Relaxed point defects in SbHg2Ag2Zr15 (R-3m)

Each is one defect in a periodic cell, named by the atoms that it adds and removes. Nearby atoms may have rearranged, and its site needn't be the most stable one. Unless it was free, the lattice is the bulk crystal's, which may come from another functional.

One Zr vacancy (Ag6Hg6Sb3Zr44), relaxed in r2SCAN+rVV10:
59
Lattice="9.3306 5.387 0 0 -10.774 0 -3.1102 -1.7957 -12.7139" pbc="T T T"
Zr 3.085 -7.183 -12.712
Zr -1.525 -4.417 -12.655
Zr 1.525 -4.413 -12.664
Zr -1.511 -0.99 -10.253
Zr 0.003 -8.998 -10.195
Zr -1.549 -6.288 -10.185
Zr 1.552 -6.28 -10.196
Zr 4.67 -6.288 -10.184
Ag 6.267 -3.619 -10.197
Zr 1.522 -0.99 -10.248
Zr 4.671 -0.902 -10.185
Ag 3.064 1.765 -10.198
Ag 0.002 -3.621 -10.147
Zr 3.163 -3.556 -10.149
Zr 6.164 1.827 -10.147
Zr 6.224 -5.442 -7.694
Zr 3.109 -0.056 -7.687
Hg 0.003 -0.018 -7.666
Zr -1.587 -8.113 -7.622
Zr 1.57 -8.111 -7.633
Zr 0.003 -5.45 -7.639
Hg 3.109 -5.392 -7.641
Zr -1.525 -2.709 -7.642
Zr 1.524 -2.713 -7.624
Zr 4.698 -2.719 -7.613
Hg 6.221 -0.01 -7.623
Zr 4.624 2.661 -7.621
Zr 1.586 -9.856 -5.09
Hg 0.001 -7.178 -5.073
Hg 6.22 -7.172 -5.091
Zr 3.107 -7.12 -5.075
Zr 1.54 -4.459 -5.081
Zr 4.697 -4.457 -5.092
Zr 7.743 -4.464 -5.101
Zr 4.635 0.914 -5.072
Zr 7.816 0.931 -5.093
Hg 3.108 -1.778 -5.048
Zr 0.002 -1.74 -5.027
Zr 6.216 -1.741 -5.02
Zr -0.053 -9.013 -2.565
Ag 3.108 -8.949 -2.567
Zr 6.277 1.765 -2.567
Zr 1.558 -6.289 -2.518
Zr 4.659 -6.282 -2.529
Zr 7.77 -6.281 -2.529
Ag 0.046 -3.56 -2.516
Zr 3.108 -3.571 -2.519
Ag 6.174 -3.564 -2.517
Zr 7.771 -0.895 -2.53
Zr 1.589 -0.805 -2.466
Zr 4.621 -0.806 -2.461
Zr 1.585 -8.157 -0.05
Zr 4.635 2.622 -0.059
Zr 0.025 -5.386 -0.001
Sb 3.11 -5.387 0
Sb 9.3 -5.389 0
Zr 7.775 -2.694 0
Sb 6.251 0.002 0
Zr 7.775 2.694 0
